Relaxed structures: Fm-3m SrF2(110) on Fm-3m CsF(110)

1 cell of SrF2(110) on 1 of CsF(110), with [1-10] along [1-10]; the film is strained by +3.1% and +3.1% in the plane and −2.6% along its normal. The learned potential PET-MAD placed the film on the substrate, for up to three pairs of terminations. DFT then relaxed up to 6 Å on each side of the interface, with the rest of the substrate held and the rest of the film rigid, and the same atoms of each slab alone.

The interface (9 Cs, 27 F and 9 Sr atoms), relaxed in r2SCAN+rVV10:
45
Lattice="4.2077 0 0 0 5.9507 0 0 0 48" pbc="T T F"
Cs 4.206 0.001 6.566
F 0.012 2.971 6.765
F 2.097 0.006 8.531
Cs 2.116 2.983 8.682
Cs 4.195 0 10.774
F 0.003 2.975 10.832
F 2.104 0 12.909
Cs 2.104 2.975 12.909
Cs 0 0 15.013
F 0 2.975 15.013
F 2.104 0 17.117
Cs 2.104 2.975 17.117
Cs 4.205 0.014 19.244
F 0.005 2.99 19.2
Cs 2.114 3.012 21.327
F 2.092 0.038 21.399
F 0.017 3.029 23.305
Cs 4.181 0.053 23.49
F 2.142 1.589 25.528
F 2.142 4.481 25.528
Sr 0.042 3.034 25.66
Sr 2.141 0.061 27.494
F 0.038 1.5 27.552
F 0.038 4.573 27.55
F 2.141 1.58 29.511
Sr 0.037 3.037 29.537
F 2.141 4.494 29.512
Sr 2.142 0.062 31.5
F 0.038 1.52 31.501
F 0.038 4.555 31.501
F 2.142 1.58 33.489
Sr 0.038 3.038 33.489
F 2.142 4.496 33.489
Sr 2.142 0.062 35.477
F 0.038 1.52 35.477
F 0.038 4.555 35.477
Sr 0.037 3.038 37.436
F 2.142 1.572 37.476
F 2.142 4.501 37.476
F 0.038 1.519 39.428
F 0.038 4.556 39.427
Sr 2.14 0.063 39.53
Sr 0.038 3.038 41.276
F 2.145 1.684 41.41
F 2.144 4.391 41.405

The slab of Fm-3m CsF(110) alone (9 Cs and 9 F atoms), relaxed in r2SCAN+rVV10:
18
Lattice="4.2077 0 0 0 5.9507 0 0 0 30.24" pbc="T T F"
Cs 4.206 0.001 6.655
F 0.012 2.971 6.854
F 2.097 0.006 8.621
Cs 2.116 2.983 8.772
Cs 4.195 0 10.864
F 0.003 2.975 10.921
F 2.104 0 12.999
Cs 2.104 2.975 12.999
Cs 0 0 15.103
F 0 2.975 15.103
F 2.104 0 17.207
Cs 2.104 2.975 17.207
F 0 2.971 19.272
Cs 4.204 5.946 19.33
Cs 2.105 2.969 21.436
F 2.101 5.943 21.571
F 0 2.962 23.36
Cs 4.205 5.942 23.519

The strained slab of Fm-3m SrF2(110) alone (18 F and 9 Sr atoms), relaxed in r2SCAN+rVV10:
27
Lattice="4.2077 0 0 0 5.9507 0 0 0 30.24" pbc="T T F"
F 2.147 1.692 7.199
F 2.145 4.397 7.204
Sr 0.04 3.045 7.332
Sr 2.144 0.069 9.076
F 0.041 1.525 9.18
F 0.04 4.563 9.182
F 2.144 1.578 11.133
F 2.143 4.506 11.133
Sr 0.041 3.042 11.172
Sr 2.144 0.067 13.132
F 0.039 1.525 13.132
F 0.04 4.56 13.132
F 2.143 1.584 15.12
Sr 0.04 3.042 15.12
F 2.143 4.501 15.12
Sr 2.144 0.067 17.108
F 0.039 1.525 17.108
F 0.04 4.56 17.108
F 2.144 1.577 19.107
Sr 0.038 3.042 19.067
F 2.144 4.506 19.107
F 0.04 1.524 21.059
F 0.04 4.561 21.058
Sr 2.142 0.068 21.162
Sr 0.04 3.042 22.907
F 2.147 1.689 23.041
F 2.146 4.396 23.036
